Relaxed structures from a DFT study of interstitial H at the prismatic ⟨a⟩ edge dislocation in Ti (P63/mmc)

They can include metastable forms and reference structures, such as a clean host or a free molecule. Learned potentials proposed many of the starting structures, and made any amorphous part.

The defect in the dipole's cell (HTi648), relaxed in PBEsol with the first 430 atoms held:
649
Lattice="39.0903 0 0 1.3669 30.2865 0 0 0 9.1859" pbc="T T T"
Ti 35.373 1.464 0.001
Ti 38.375 1.549 0.001
Ti 20.424 1.571 0.001
Ti 2.349 1.72 0.001
Ti 17.387 1.731 0.001
Ti 5.351 1.794 0.001
Ti 8.366 1.8 0.001
Ti 11.387 1.804 0.001
Ti 14.396 1.802 0.001
Ti 24.913 3.932 0.001
Ti 27.893 3.876 0.001
Ti 30.874 3.868 0.001
Ti 33.861 3.909 0.001
Ti 21.937 4.013 0.001
Ti 36.849 3.979 0.001
Ti 0.764 4.079 0.001
Ti 18.945 4.115 0.001
Ti 3.854 4.269 0.001
Ti 6.862 4.295 0.001
Ti 9.87 4.295 0.001
Ti 12.877 4.305 0.001
Ti 15.878 4.289 0.001
Ti 26.432 6.398 0.001
Ti 29.382 6.362 0.001
Ti 32.337 6.375 0.001
Ti 35.302 6.436 0.001
Ti 23.477 6.478 0.001
Ti 38.282 6.525 0.001
Ti 2.228 6.642 0.002
Ti 20.506 6.574 0.001
Ti 17.483 6.685 0.001
Ti 5.391 6.898 0.001
Ti 8.375 6.884 0.002
Ti 11.351 6.891 0.001
Ti 14.333 6.92 0.001
Ti 27.943 8.894 0.002
Ti 30.827 8.877 0.002
Ti 33.71 8.913 0.002
Ti 25.071 8.961 0.001
Ti 36.578 9 0.001
Ti 22.211 9.059 0.001
Ti 39.423 9.109 0.001
Ti 19.377 9.171 0.001
Ti 3.113 9.296 0.001
Ti 16.602 9.344 0.001
Ti 5.839 9.607 0.001
Ti 8.523 9.632 0
Ti 11.192 9.638 0.001
Ti 13.875 9.627 0
Ti 35.054 11.508 0.001
Ti 23.729 11.575 0.001
Ti 37.869 11.627 0.001
Ti 20.923 11.703 0.001
Ti 1.561 11.802 0.001
Ti 18.141 11.864 0.001
Ti 4.327 12.024 0.001
Ti 15.372 12.058 0
Ti 7.117 12.158 0
Ti 9.85 12.176 0
Ti 12.583 12.172 0
Ti 39.161 14.312 0.001
Ti 19.621 14.385 0.001
Ti 2.85 14.49 0
Ti 16.836 14.532 0
Ti 5.649 14.619 0
Ti 14.035 14.642 0
Ti 8.451 14.713 0
Ti 11.234 14.721 0
Ti 1.383 16.986 0.001
Ti 18.288 17.035 0.001
Ti 4.19 17.102 0
Ti 15.478 17.134 0
Ti 7.008 17.199 0
Ti 12.66 17.216 0
Ti 9.834 17.254 0
Ti 2.712 19.585 0
Ti 16.933 19.626 0.001
Ti 5.546 19.679 0
Ti 8.393 19.742 0
Ti 14.098 19.705 0
Ti 11.25 19.751 0
Ti 4.048 22.139 0
Ti 6.919 22.209 0
Ti 9.806 22.24 0
Ti 12.693 22.23 0
Ti 15.567 22.177 0
Ti 2.381 24.583 0.001
Ti 17.145 24.63 0.001
Ti 5.343 24.656 0.001
Ti 8.299 24.703 0.001
Ti 11.252 24.716 0.001
Ti 14.201 24.69 0
Ti 39.858 26.967 0.001
Ti 3.774 27.076 0.001
Ti 6.763 27.138 0.001
Ti 15.732 27.129 0.001
Ti 18.709 27.059 0.001
Ti 9.754 27.17 0.001
Ti 12.748 27.167 0.001
Ti 38.268 29.313 0.001
Ti 2.236 29.48 0.001
Ti 20.234 29.476 0.001
Ti 5.241 29.573 0.001
Ti 8.236 29.614 0.001
Ti 11.249 29.623 0.001
Ti 14.257 29.614 0.001
Ti 17.243 29.571 0.001
Ti 36.899 0.769 2.298
Ti 0.867 0.935 2.298
Ti 18.854 0.921 2.297
Ti 3.864 1.004 2.298
Ti 6.856 1.041 2.298
Ti 9.875 1.048 2.298
Ti 12.889 1.037 2.298
Ti 15.872 0.995 2.297
Ti 26.385 3.129 2.298
Ti 32.376 3.125 2.298
Ti 23.403 3.187 2.298
Ti 35.368 3.178 2.298
Ti 20.412 3.292 2.297
Ti 38.373 3.281 2.298
Ti 2.346 3.454 2.298
Ti 5.339 3.489 2.298
Ti 8.357 3.471 2.298
Ti 11.383 3.473 2.298
Ti 14.395 3.491 2.297
Ti 17.376 3.454 2.297
Ti 24.949 5.619 2.298
Ti 27.9 5.572 2.298
Ti 30.854 5.567 2.298
Ti 33.814 5.604 2.298
Ti 22 5.694 2.297
Ti 36.776 5.669 2.298
Ti 0.678 5.772 2.298
Ti 19.022 5.796 2.297
Ti 3.771 5.925 2.298
Ti 6.843 5.861 2.298
Ti 9.865 5.852 2.298
Ti 12.887 5.869 2.298
Ti 15.95 5.94 2.297
Ti 29.377 8.042 2.298
Ti 23.627 8.146 2.298
Ti 26.494 8.072 2.298
Ti 32.266 8.056 2.298
Ti 35.148 8.111 2.298
Ti 20.787 8.239 2.297
Ti 38.002 8.199 2.298
Ti 1.756 8.311 2.298
Ti 7.156 8.42 2.299
Ti 9.861 8.409 2.297
Ti 12.566 8.43 2.298
Ti 17.958 8.35 2.297
Ti 4.507 8.522 2.297
Ti 15.214 8.545 2.297
Ti 27.948 10.547 2.298
Ti 30.805 10.533 2.298
Ti 25.107 10.613 2.298
Ti 33.66 10.571 2.298
Ti 22.278 10.708 2.297
Ti 36.501 10.655 2.298
Ti 19.467 10.822 2.297
Ti 39.325 10.765 2.298
Ti 3.027 10.933 2.298
Ti 8.491 11.031 2.296
Ti 11.216 11.036 2.297
Ti 16.682 10.976 2.297
Ti 5.783 11.106 2.297
Ti 13.925 11.126 2.296
Ti 37.844 13.247 2.298
Ti 20.94 13.322 2.297
Ti 1.539 13.408 2.297
Ti 18.159 13.468 2.297
Ti 4.312 13.583 2.297
Ti 15.382 13.616 2.296
Ti 7.101 13.678 2.296
Ti 9.845 13.676 2.296
Ti 12.59 13.691 2.296
Ti 39.16 15.911 2.297
Ti 2.842 16.089 2.297
Ti 16.836 16.133 2.297
Ti 5.642 16.208 2.297
Ti 14.029 16.231 2.296
Ti 8.444 16.283 2.297
Ti 11.225 16.29 2.296
Ti 1.352 18.601 2.297
Ti 4.16 18.729 2.297
Ti 18.306 18.656 2.297
Ti 6.988 18.82 2.297
Ti 12.653 18.835 2.297
Ti 15.484 18.76 2.297
Ti 9.82 18.866 2.297
Ti 2.621 21.239 2.297
Ti 5.482 21.335 2.297
Ti 16.987 21.277 2.297
Ti 8.358 21.395 2.297
Ti 11.242 21.402 2.297
Ti 14.12 21.357 2.297
Ti 3.851 23.811 2.297
Ti 15.668 23.847 2.297
Ti 6.816 23.886 2.297
Ti 9.772 23.919 2.297
Ti 12.721 23.905 2.297
Ti 2.291 26.268 2.297
Ti 5.279 26.346 2.297
Ti 17.201 26.312 2.297
Ti 8.265 26.399 2.297
Ti 11.247 26.414 2.297
Ti 14.226 26.38 2.297
Ti 39.85 28.698 2.297
Ti 3.764 28.789 2.297
Ti 6.75 28.849 2.297
Ti 15.731 28.833 2.297
Ti 18.706 28.764 2.297
Ti 9.744 28.885 2.297
Ti 12.745 28.879 2.297
Ti 35.373 1.464 4.594
Ti 38.375 1.549 4.594
Ti 20.424 1.571 4.594
Ti 2.349 1.72 4.594
Ti 17.387 1.73 4.594
Ti 5.351 1.794 4.594
Ti 8.366 1.8 4.594
Ti 11.387 1.803 4.594
Ti 14.396 1.802 4.594
Ti 24.913 3.932 4.594
Ti 27.893 3.875 4.594
Ti 30.874 3.868 4.594
Ti 33.861 3.909 4.594
Ti 21.937 4.013 4.594
Ti 36.849 3.979 4.594
Ti 0.764 4.079 4.594
Ti 18.945 4.115 4.594
Ti 3.854 4.269 4.594
Ti 6.862 4.295 4.594
Ti 9.87 4.295 4.594
Ti 12.877 4.305 4.594
Ti 15.878 4.289 4.594
Ti 26.432 6.398 4.594
Ti 29.382 6.362 4.594
Ti 32.337 6.375 4.594
Ti 35.302 6.436 4.594
Ti 23.477 6.478 4.594
Ti 38.282 6.525 4.594
Ti 2.228 6.642 4.595
Ti 20.506 6.574 4.594
Ti 17.483 6.685 4.594
Ti 5.39 6.898 4.594
Ti 8.375 6.884 4.595
Ti 11.351 6.89 4.594
Ti 14.332 6.92 4.594
Ti 27.943 8.894 4.594
Ti 30.827 8.877 4.595
Ti 33.71 8.913 4.595
Ti 25.071 8.961 4.594
Ti 36.578 9 4.594
Ti 22.211 9.059 4.594
Ti 39.423 9.109 4.594
Ti 19.377 9.171 4.594
Ti 3.113 9.296 4.594
Ti 16.602 9.344 4.594
Ti 5.839 9.607 4.594
Ti 8.523 9.632 4.593
Ti 11.192 9.638 4.594
Ti 13.875 9.628 4.593
Ti 35.054 11.508 4.594
Ti 23.729 11.575 4.594
Ti 37.869 11.626 4.594
Ti 20.923 11.703 4.594
Ti 1.561 11.802 4.594
Ti 18.142 11.864 4.594
Ti 4.327 12.024 4.593
Ti 15.372 12.058 4.593
Ti 7.117 12.158 4.593
Ti 9.85 12.176 4.593
Ti 12.583 12.172 4.593
Ti 39.161 14.313 4.594
Ti 19.621 14.385 4.594
Ti 2.85 14.49 4.593
Ti 16.836 14.532 4.593
Ti 5.649 14.619 4.593
Ti 14.035 14.642 4.593
Ti 8.451 14.714 4.593
Ti 11.234 14.721 4.593
Ti 1.383 16.986 4.594
Ti 18.288 17.035 4.594
Ti 4.19 17.102 4.593
Ti 15.478 17.134 4.593
Ti 7.008 17.199 4.593
Ti 12.66 17.216 4.593
Ti 9.834 17.254 4.593
Ti 2.712 19.585 4.593
Ti 16.933 19.626 4.593
Ti 5.546 19.679 4.593
Ti 8.393 19.742 4.593
Ti 14.098 19.705 4.593
Ti 11.25 19.751 4.593
Ti 4.048 22.139 4.593
Ti 6.919 22.209 4.593
Ti 9.806 22.24 4.593
Ti 12.693 22.23 4.593
Ti 15.567 22.177 4.593
Ti 2.381 24.582 4.593
Ti 17.145 24.63 4.593
Ti 5.343 24.656 4.594
Ti 8.299 24.703 4.593
Ti 11.252 24.716 4.593
Ti 14.201 24.69 4.593
Ti 39.858 26.967 4.594
Ti 3.774 27.076 4.594
Ti 6.763 27.138 4.594
Ti 15.732 27.129 4.594
Ti 18.709 27.059 4.594
Ti 9.754 27.17 4.594
Ti 12.748 27.167 4.594
Ti 38.268 29.313 4.594
Ti 2.236 29.48 4.594
Ti 20.234 29.476 4.594
Ti 5.241 29.573 4.594
Ti 8.236 29.614 4.594
Ti 11.249 29.623 4.594
Ti 14.257 29.615 4.594
Ti 17.243 29.571 4.594
Ti 36.899 0.769 6.89
Ti 0.867 0.935 6.891
Ti 18.854 0.92 6.89
Ti 3.864 1.004 6.89
Ti 6.856 1.041 6.891
Ti 9.875 1.048 6.891
Ti 12.889 1.037 6.89
Ti 15.872 0.995 6.89
Ti 26.385 3.129 6.891
Ti 32.376 3.125 6.891
Ti 23.403 3.187 6.89
Ti 35.368 3.178 6.891
Ti 20.412 3.292 6.89
Ti 38.373 3.281 6.891
Ti 2.346 3.454 6.891
Ti 5.339 3.489 6.891
Ti 8.357 3.471 6.891
Ti 11.383 3.473 6.891
Ti 14.395 3.491 6.89
Ti 17.376 3.454 6.89
Ti 24.949 5.619 6.891
Ti 27.901 5.572 6.891
Ti 30.854 5.567 6.891
Ti 33.814 5.604 6.891
Ti 22 5.694 6.89
Ti 36.776 5.669 6.891
Ti 0.678 5.773 6.891
Ti 19.022 5.796 6.89
Ti 3.771 5.925 6.891
Ti 6.843 5.861 6.89
Ti 9.865 5.852 6.891
Ti 12.887 5.869 6.891
Ti 15.95 5.94 6.89
Ti 29.377 8.042 6.891
Ti 23.627 8.146 6.891
Ti 26.494 8.072 6.891
Ti 32.266 8.056 6.891
Ti 35.148 8.111 6.891
Ti 20.787 8.239 6.89
Ti 38.002 8.199 6.891
Ti 1.756 8.311 6.891
Ti 7.156 8.42 6.893
Ti 9.861 8.409 6.89
Ti 12.566 8.43 6.89
Ti 17.958 8.35 6.89
Ti 4.507 8.522 6.89
Ti 15.214 8.545 6.89
Ti 27.948 10.547 6.891
Ti 30.805 10.533 6.891
Ti 25.107 10.613 6.891
Ti 33.66 10.571 6.891
Ti 22.278 10.708 6.89
Ti 36.501 10.655 6.891
Ti 19.467 10.822 6.89
Ti 39.325 10.765 6.891
Ti 3.027 10.933 6.891
Ti 8.491 11.031 6.889
Ti 11.216 11.037 6.89
Ti 16.682 10.977 6.89
Ti 5.783 11.106 6.89
Ti 13.925 11.126 6.889
Ti 37.844 13.247 6.891
Ti 20.94 13.322 6.89
Ti 1.539 13.408 6.89
Ti 18.159 13.468 6.89
Ti 4.312 13.583 6.89
Ti 15.382 13.616 6.889
Ti 7.101 13.678 6.889
Ti 9.845 13.676 6.89
Ti 12.59 13.691 6.889
Ti 39.16 15.911 6.89
Ti 2.842 16.089 6.89
Ti 16.835 16.133 6.89
Ti 5.642 16.209 6.89
Ti 14.029 16.231 6.89
Ti 8.444 16.283 6.89
Ti 11.226 16.29 6.89
Ti 1.352 18.601 6.89
Ti 4.16 18.729 6.89
Ti 18.306 18.656 6.89
Ti 6.988 18.82 6.89
Ti 12.653 18.835 6.89
Ti 15.484 18.76 6.89
Ti 9.82 18.866 6.89
Ti 2.621 21.239 6.89
Ti 5.482 21.335 6.89
Ti 16.987 21.277 6.89
Ti 8.358 21.395 6.89
Ti 11.242 21.402 6.89
Ti 14.12 21.357 6.89
Ti 3.851 23.811 6.89
Ti 15.668 23.847 6.89
Ti 6.816 23.886 6.89
Ti 9.772 23.919 6.89
Ti 12.721 23.905 6.89
Ti 2.291 26.268 6.89
Ti 5.279 26.346 6.89
Ti 17.201 26.312 6.89
Ti 8.265 26.399 6.89
Ti 11.247 26.414 6.89
Ti 14.226 26.38 6.89
Ti 39.85 28.698 6.89
Ti 3.764 28.789 6.89
Ti 6.75 28.849 6.89
Ti 15.731 28.832 6.89
Ti 18.706 28.764 6.89
Ti 9.744 28.885 6.89
Ti 12.745 28.879 6.89
Ti 26.391 1.42 0.001
Ti 29.388 1.388 0
Ti 32.387 1.411 0.001
Ti 23.41 1.482 0.001
Ti 29.386 11.419 0.003
Ti 32.224 11.431 0.002
Ti 26.555 11.478 0.002
Ti 27.994 14.011 0.004
Ti 30.787 13.973 0.005
Ti 33.585 14.033 0.003
Ti 25.19 14.099 0.003
Ti 36.385 14.143 0.002
Ti 22.401 14.229 0.002
Ti 26.635 16.622 0.006
Ti 29.404 16.575 0.009
Ti 32.138 16.574 0.002
Ti 34.922 16.656 0.004
Ti 23.858 16.754 0.002
Ti 37.692 16.821 0.002
Ti 21.08 16.902 0
Ti 28.055 19.174 0.027
Ti 33.461 19.152 0.007
Ti 36.207 19.304 0
Ti 22.555 19.4 0
Ti 19.755 19.527 0
Ti 38.986 19.47 0
Ti 34.736 21.734 0.008
Ti 24.05 21.862 -0.001
Ti 29.41 21.898 0.003
Ti 37.464 21.934 0.004
Ti 1.204 22.045 0.001
Ti 18.421 22.095 0.001
Ti 35.349 24.34 0.002
Ti 23.096 24.442 0.005
Ti 32.293 24.422 0.01
Ti 20.102 24.549 0
Ti 38.477 24.482 0.001
Ti 24.736 26.8 -0.001
Ti 27.739 26.795 -0.001
Ti 33.803 26.787 0.001
Ti 36.797 26.791 0.002
Ti 21.708 26.942 -0.001
Ti 32.275 29.224 0.001
Ti 23.262 29.326 0.002
Ti 35.276 29.255 0.001
H 29.386 22.054 1.964
Ti 24.874 0.686 2.296
Ti 27.876 0.658 2.298
Ti 30.894 0.658 2.296
Ti 33.896 0.687 2.298
Ti 21.882 0.768 2.297
Ti 29.379 3.105 2.297
Ti 29.374 13.036 2.3
Ti 26.55 13.1 2.3
Ti 32.209 13.052 2.3
Ti 35.032 13.136 2.298
Ti 23.738 13.196 2.298
Ti 30.779 15.542 2.302
Ti 27.979 15.587 2.301
Ti 33.581 15.617 2.299
Ti 25.182 15.688 2.299
Ti 36.38 15.739 2.299
Ti 22.395 15.832 2.297
Ti 19.619 15.991 2.297
Ti 26.63 18.145 2.306
Ti 29.398 18.09 2.311
Ti 32.132 18.084 2.298
Ti 34.908 18.206 2.299
Ti 23.87 18.337 2.297
Ti 37.668 18.417 2.298
Ti 21.099 18.514 2.297
Ti 28.103 20.615 2.342
Ti 30.753 20.631 2.288
Ti 33.404 20.627 2.304
Ti 25.398 20.813 2.286
Ti 36.117 20.922 2.3
Ti 22.648 21.048 2.293
Ti 38.879 21.118 2.298
Ti 19.838 21.174 2.296
Ti 27.721 23.383 2.276
Ti 30.829 23.404 2.296
Ti 33.743 23.359 2.303
Ti 24.698 23.532 2.3
Ti 36.913 23.606 2.297
Ti 21.614 23.659 2.296
Ti 39.954 23.715 2.297
Ti 18.628 23.761 2.296
Ti 26.244 25.98 2.297
Ti 29.26 25.974 2.293
Ti 32.275 25.989 2.3
Ti 35.279 25.986 2.298
Ti 23.185 26.116 2.295
Ti 20.181 26.226 2.296
Ti 38.377 26.166 2.298
Ti 24.734 28.518 2.296
Ti 27.737 28.477 2.294
Ti 30.752 28.476 2.296
Ti 33.785 28.476 2.298
Ti 36.786 28.529 2.297
Ti 21.697 28.663 2.296
Ti 26.764 21.766 4.524
Ti 26.39 1.419 4.593
Ti 29.389 1.387 4.594
Ti 32.386 1.411 4.594
Ti 23.41 1.481 4.593
Ti 29.386 11.418 4.595
Ti 32.224 11.431 4.595
Ti 26.555 11.478 4.595
Ti 27.993 14.009 4.597
Ti 30.787 13.972 4.598
Ti 33.585 14.033 4.596
Ti 25.19 14.099 4.597
Ti 36.386 14.143 4.595
Ti 22.4 14.229 4.594
Ti 26.633 16.621 4.602
Ti 29.406 16.571 4.602
Ti 32.139 16.573 4.598
Ti 34.922 16.655 4.595
Ti 23.857 16.752 4.593
Ti 37.692 16.821 4.594
Ti 21.081 16.902 4.594
Ti 33.459 19.149 4.595
Ti 25.33 19.247 4.593
Ti 28.053 19.157 4.618
Ti 30.76 19.232 4.59
Ti 36.205 19.305 4.595
Ti 22.557 19.402 4.59
Ti 19.756 19.527 4.594
Ti 38.986 19.47 4.595
Ti 34.733 21.736 4.599
Ti 24.054 21.868 4.59
Ti 32.096 21.863 4.596
Ti 37.463 21.936 4.592
Ti 1.204 22.045 4.594
Ti 21.252 21.998 4.591
Ti 18.421 22.095 4.593
Ti 35.358 24.34 4.596
Ti 23.098 24.442 4.588
Ti 26.206 24.362 4.602
Ti 29.258 24.412 4.577
Ti 32.297 24.422 4.6
Ti 20.102 24.549 4.593
Ti 38.477 24.481 4.594
Ti 24.736 26.799 4.592
Ti 27.734 26.789 4.586
Ti 30.767 26.801 4.595
Ti 33.803 26.784 4.597
Ti 36.797 26.793 4.593
Ti 21.709 26.941 4.594
Ti 29.247 29.227 4.594
Ti 32.274 29.225 4.59
Ti 23.262 29.326 4.591
Ti 26.247 29.26 4.591
Ti 35.277 29.255 4.595
Ti 29.408 21.854 4.739
Ti 24.875 0.688 6.889
Ti 27.873 0.661 6.889
Ti 30.896 0.657 6.89
Ti 33.897 0.687 6.891
Ti 21.882 0.767 6.89
Ti 29.38 3.106 6.89
Ti 29.374 13.034 6.893
Ti 26.551 13.101 6.893
Ti 32.21 13.051 6.893
Ti 35.032 13.136 6.891
Ti 23.738 13.196 6.891
Ti 30.777 15.542 6.896
Ti 27.982 15.585 6.894
Ti 33.581 15.618 6.893
Ti 25.182 15.691 6.893
Ti 36.38 15.739 6.892
Ti 22.396 15.831 6.891
Ti 19.618 15.991 6.89
Ti 29.4 18.079 6.904
Ti 32.128 18.089 6.892
Ti 26.638 18.154 6.902
Ti 34.906 18.2 6.892
Ti 23.868 18.335 6.89
Ti 37.669 18.414 6.89
Ti 21.1 18.515 6.889
Ti 28.089 20.613 6.928
Ti 30.761 20.633 6.887
Ti 33.422 20.625 6.895
Ti 25.39 20.832 6.875
Ti 36.125 20.924 6.891
Ti 22.645 21.043 6.885
Ti 38.879 21.121 6.89
Ti 19.836 21.175 6.889
Ti 27.79 23.353 6.876
Ti 30.775 23.399 6.889
Ti 33.75 23.351 6.892
Ti 24.662 23.53 6.898
Ti 36.915 23.604 6.892
Ti 21.618 23.663 6.889
Ti 39.957 23.717 6.89
Ti 18.628 23.76 6.889
Ti 26.245 25.992 6.891
Ti 29.247 25.993 6.876
Ti 32.274 25.986 6.895
Ti 35.282 25.986 6.891
Ti 23.187 26.11 6.889
Ti 20.179 26.227 6.889
Ti 38.376 26.167 6.89
Ti 24.727 28.521 6.888
Ti 27.731 28.477 6.886
Ti 30.76 28.484 6.888
Ti 33.782 28.477 6.89
Ti 36.785 28.527 6.891
Ti 21.7 28.664 6.889
Ti 26.742 21.777 9.112
Ti 32.114 21.869 9.149
Ti 30.761 19.237 9.182
Ti 25.327 19.25 9.181
Ti 21.251 21.998 9.183
Ti 26.213 24.367 9.177
Ti 29.259 24.436 9.155
Ti 30.763 26.807 9.181
Ti 29.248 29.233 9.184
Ti 26.246 29.26 9.184
